Relaxed surfaces of OsB4 (P42/nmc)

Miller indices refer to the conventional cell with roughly a = 3.7 Å, c = 5.5 Å. A slab's termination, or an adsorbate's site, needn't be the most stable one. Unless it was free, the lattice is the bulk crystal's, which may come from another functional.

A (001) slab (48 B and 12 Os atoms), relaxed in r2SCAN:
60
Lattice="3.8325 0 0 0 7.665 0 0 0 29.1873" pbc="T T F"
B 0.003 0.833 7.138
B 0.003 6.835 7.138
B 0.003 2.545 7.441
B 0.003 5.122 7.441
Os 1.919 1.891 7.884
Os 1.919 5.777 7.884
B 0.888 3.834 8.302
B 2.95 3.834 8.302
B 0.939 0.001 8.47
B 2.899 0.001 8.47
B 0.989 1.903 9.887
B 2.849 1.903 9.887
B 0.988 5.764 9.886
B 2.849 5.764 9.886
Os 0.003 0.001 10.537
Os 0.003 3.833 10.494
B 1.919 2.836 11.143
B 1.919 4.831 11.142
B 1.919 1 11.173
B 1.919 6.668 11.172
B 0.003 0.922 12.581
B 0.003 2.921 12.566
B 0.003 4.746 12.565
B 0.003 6.745 12.58
Os 1.919 1.921 13.219
Os 1.919 5.746 13.217
B 0.923 0.001 13.868
B 2.915 0.001 13.868
B 0.922 3.833 13.86
B 2.916 3.833 13.86
B 1 1.918 15.278
B 2.838 1.918 15.278
B 0.999 5.75 15.27
B 2.839 5.75 15.27
Os 0.003 0.005 15.921
Os 0.003 3.83 15.919
B 1.919 1.005 16.574
B 1.919 2.83 16.573
B 1.919 4.829 16.557
B 1.919 6.671 16.558
B 0.003 0.92 17.996
B 0.003 2.915 17.996
B 0.003 4.751 17.965
B 0.003 6.748 17.966
Os 1.919 1.918 18.644
Os 1.919 5.75 18.601
B 0.933 3.848 19.252
B 2.905 3.848 19.252
B 0.933 7.652 19.252
B 2.905 7.652 19.252
B 0.982 5.75 20.668
B 2.856 5.75 20.668
B 1.034 1.917 20.836
B 2.804 1.917 20.836
Os 0.003 3.86 21.255
Os 0.003 7.639 21.255
B 1.919 0.629 21.697
B 1.919 3.206 21.698
B 1.919 4.918 22
B 1.919 6.581 22

A (001) slab (48 B and 12 Os atoms), relaxed in r2SCAN:
60
Lattice="3.8325 0 0 0 7.665 0 0 0 29.1873" pbc="T T F"
B 0.003 0.903 7.203
B 0.003 6.764 7.203
B 0.003 2.591 7.373
B 0.003 5.075 7.371
Os 1.919 1.888 7.893
Os 1.919 5.779 7.892
B 0.894 3.834 8.293
B 2.944 3.834 8.293
B 0.942 0.001 8.454
B 2.896 0.001 8.454
B 0.992 1.912 9.889
B 2.845 1.912 9.889
B 0.992 5.756 9.889
B 2.845 5.756 9.889
Os 0.003 0.001 10.53
Os 0.003 3.833 10.5
B 1.919 2.839 11.145
B 1.919 4.828 11.145
B 1.919 1.003 11.17
B 1.919 6.665 11.169
B 0.003 0.922 12.578
B 0.003 2.919 12.565
B 0.003 4.747 12.565
B 0.003 6.746 12.577
Os 1.919 1.92 13.218
Os 1.919 5.747 13.216
B 0.922 0.001 13.867
B 2.916 0.001 13.867
B 0.921 3.833 13.861
B 2.917 3.833 13.861
B 1.001 1.918 15.277
B 2.837 1.918 15.277
B 1 5.749 15.271
B 2.838 5.749 15.271
Os 0.003 0.004 15.922
Os 0.003 3.831 15.921
B 1.919 1.004 16.574
B 1.919 2.832 16.573
B 1.919 4.829 16.56
B 1.919 6.67 16.561
B 0.003 0.923 17.993
B 0.003 2.912 17.993
B 0.003 4.748 17.968
B 0.003 6.751 17.969
Os 1.919 1.918 18.638
Os 1.919 5.75 18.608
B 0.929 3.839 19.249
B 2.909 3.839 19.249
B 0.929 7.66 19.249
B 2.909 7.66 19.249
B 0.98 5.75 20.684
B 2.858 5.75 20.684
B 1.028 1.917 20.845
B 2.81 1.917 20.845
Os 0.003 3.862 21.246
Os 0.003 7.637 21.246
B 1.919 0.676 21.767
B 1.919 3.16 21.765
B 1.919 4.848 21.935
B 1.919 6.652 21.935
